Relaxed structures from a DFT study of interstitial O at the 1/2⟨111⟩ screw dislocation in Ta (Im-3m)

They can include metastable forms and reference structures, such as a clean host or a free molecule. Learned potentials proposed many of the starting structures, and made any amorphous part.

The defect in the perfect supercell (OTa216), relaxed in PBEsol with the first 30 atoms held:
217
Lattice="21.4369 0 -0.9474 12.0583 20.8855 0 0 0 8.5265" pbc="T T T"
Ta 12.058 11.603 0
Ta 24.117 13.924 0
Ta 10.719 9.283 0.947
Ta 6.699 11.603 0.947
Ta 14.738 11.603 0.947
Ta 18.757 13.924 0.947
Ta 26.796 13.924 0.947
Ta 22.777 16.244 0.947
Ta 9.379 11.603 1.895
Ta 21.437 13.924 1.895
Ta 12.058 11.603 2.842
Ta 24.117 13.924 2.842
Ta 10.719 9.283 3.79
Ta 6.699 11.603 3.79
Ta 14.738 11.603 3.79
Ta 18.757 13.924 3.79
Ta 26.796 13.924 3.79
Ta 22.777 16.244 3.79
Ta 9.379 11.603 4.737
Ta 21.437 13.924 4.737
Ta 12.058 11.603 5.684
Ta 24.117 13.924 5.684
Ta 10.719 9.283 6.632
Ta 6.699 11.603 6.632
Ta 14.738 11.603 6.632
Ta 18.757 13.924 6.632
Ta 26.796 13.924 6.632
Ta 22.777 16.244 6.632
Ta 9.379 11.603 7.579
Ta 21.437 13.924 7.579
Ta 4.104 2.32 -0.019
Ta 12.051 2.321 0.004
Ta 8.049 4.652 -0.009
Ta 16.046 4.656 0.024
Ta 12.054 6.969 0.004
Ta 20.098 6.955 0.008
Ta 8.039 9.287 -0.002
Ta 16.078 9.289 0.004
Ta 24.111 9.279 -0.003
Ta 20.098 11.602 0.001
Ta 8.04 13.921 0.001
Ta 16.076 13.922 -0.001
Ta 20.098 16.24 -0.002
Ta 28.137 16.238 0.005
Ta 12.059 16.252 0
Ta 16.081 18.559 -0.015
Ta 24.113 18.558 0.004
Ta 32.154 18.569 0.01
Ta 20.108 20.874 -0.01
Ta 28.104 20.873 0.023
Ta 19.801 2.315 0.229
Ta 6.723 2.32 0.933
Ta 22.757 2.321 0.881
Ta 2.702 4.645 0.913
Ta 10.714 4.646 0.949
Ta 22.769 6.949 0.927
Ta 6.702 6.972 0.939
Ta 18.762 9.281 0.95
Ta 26.793 9.286 0.943
Ta 22.776 11.601 0.946
Ta 10.719 13.924 0.948
Ta 14.732 16.249 0.944
Ta 18.762 18.555 0.938
Ta 14.76 20.88 0.917
Ta 22.774 20.88 0.949
Ta 14.704 2.321 0.966
Ta 18.702 4.688 1.002
Ta 14.729 6.972 0.955
Ta 26.788 18.555 0.955
Ta 30.756 20.836 1.005
Ta 21.417 0.001 1.901
Ta 9.381 2.32 1.892
Ta 17.364 2.32 1.947
Ta 21.421 4.639 1.901
Ta 5.37 4.65 1.872
Ta 13.382 4.651 1.905
Ta 9.377 6.967 1.892
Ta 17.407 6.977 1.914
Ta 25.45 6.965 1.878
Ta 13.396 9.287 1.898
Ta 21.438 9.276 1.895
Ta 17.419 11.604 1.896
Ta 25.454 11.603 1.894
Ta 13.397 13.926 1.893
Ta 9.383 16.244 1.898
Ta 17.414 16.243 1.89
Ta 25.455 16.24 1.898
Ta 29.464 18.549 1.915
Ta 13.388 18.578 1.876
Ta 21.438 18.559 1.892
Ta 17.429 20.876 1.872
Ta 25.442 20.877 1.904
Ta 4.033 2.32 2.8
Ta 12.054 2.321 2.848
Ta 8.042 4.646 2.836
Ta 12.054 6.968 2.846
Ta 8.037 9.286 2.84
Ta 16.078 9.287 2.848
Ta 24.114 9.286 2.839
Ta 20.098 11.603 2.843
Ta 8.04 13.923 2.843
Ta 16.075 13.924 2.841
Ta 20.096 16.241 2.84
Ta 28.137 16.238 2.848
Ta 12.058 16.252 2.842
Ta 16.072 18.563 2.824
Ta 24.114 18.559 2.846
Ta 20.102 20.879 2.835
Ta 20.072 2.321 2.934
Ta 16.058 4.656 2.872
Ta 20.096 6.959 2.857
Ta 32.152 18.567 2.859
Ta 28.115 20.869 2.873
Ta 2.687 0.004 3.743
Ta 2.688 4.638 3.742
Ta 18.75 0.003 3.838
Ta 6.704 2.32 3.776
Ta 14.734 2.321 3.804
Ta 10.718 4.646 3.79
Ta 18.751 4.638 3.836
Ta 6.699 6.97 3.779
Ta 14.736 6.97 3.8
Ta 22.78 6.959 3.773
Ta 18.761 9.283 3.793
Ta 26.795 9.289 3.784
Ta 22.776 11.604 3.788
Ta 10.72 13.923 3.791
Ta 14.735 16.244 3.786
Ta 18.76 18.557 3.779
Ta 26.796 18.557 3.8
Ta 22.778 20.881 3.79
Ta 1.366 2.319 4.646
Ta 9.383 2.32 4.732
Ta 13.394 4.648 4.745
Ta 21.458 4.64 4.732
Ta 5.38 4.658 4.707
Ta 9.381 6.968 4.734
Ta 13.399 9.286 4.739
Ta 21.438 9.276 4.737
Ta 17.42 11.603 4.739
Ta 25.455 11.604 4.737
Ta 13.398 13.924 4.736
Ta 9.382 16.241 4.741
Ta 17.418 16.24 4.731
Ta 25.458 16.242 4.739
Ta 13.399 18.568 4.723
Ta 21.442 18.559 4.733
Ta 17.438 20.871 4.708
Ta 25.454 20.881 4.744
Ta 17.405 2.321 4.78
Ta 17.424 6.964 4.755
Ta 29.483 18.562 4.755
Ta 4.074 2.321 5.632
Ta 0.016 0.002 5.679
Ta 12.057 2.321 5.687
Ta 8.054 4.65 5.675
Ta 16.067 4.651 5.708
Ta 20.108 6.948 5.704
Ta 4.031 6.978 5.665
Ta 12.058 6.967 5.688
Ta 8.04 9.287 5.681
Ta 16.082 9.284 5.689
Ta 24.113 9.283 5.681
Ta 20.098 11.601 5.686
Ta 8.041 13.923 5.686
Ta 16.076 13.923 5.684
Ta 20.099 16.24 5.682
Ta 28.14 16.241 5.689
Ta 12.058 16.251 5.685
Ta 16.089 18.55 5.665
Ta 24.118 18.561 5.687
Ta 20.114 20.876 5.675
Ta 28.125 20.877 5.708
Ta 20.118 2.32 5.751
Ta 6.733 2.32 6.614
Ta 14.715 2.322 6.647
Ta 10.721 4.647 6.631
Ta 2.74 4.691 6.575
Ta 6.708 6.972 6.624
Ta 14.734 6.972 6.642
Ta 22.779 6.958 6.622
Ta 18.763 9.278 6.635
Ta 26.796 9.29 6.627
Ta 22.776 11.603 6.631
Ta 10.72 13.926 6.633
Ta 14.733 16.246 6.63
Ta 18.767 18.555 6.624
Ta 26.793 18.555 6.641
Ta 14.793 20.839 6.578
Ta 22.781 20.881 6.631
Ta 18.736 4.647 6.663
Ta 10.727 18.578 6.652
Ta 30.793 20.882 6.666
Ta 1.637 2.326 7.351
Ta 21.437 0.051 7.579
Ta 9.386 2.32 7.575
Ta 17.333 2.322 7.599
O 21.437 2.319 7.58
Ta 21.438 4.59 7.579
Ta 5.391 4.655 7.556
Ta 13.388 4.653 7.59
Ta 9.383 6.969 7.575
Ta 17.414 6.968 7.594
Ta 13.397 9.287 7.582
Ta 21.437 9.275 7.58
Ta 17.419 11.605 7.58
Ta 25.455 11.606 7.578
Ta 13.397 13.925 7.579
Ta 9.384 16.247 7.583
Ta 17.418 16.239 7.576
Ta 25.456 16.24 7.582
Ta 13.397 18.572 7.571
Ta 21.442 18.558 7.575
Ta 29.471 18.557 7.593
Ta 17.449 20.871 7.556
Ta 25.447 20.875 7.589
Ta 4.024 6.97 8.513
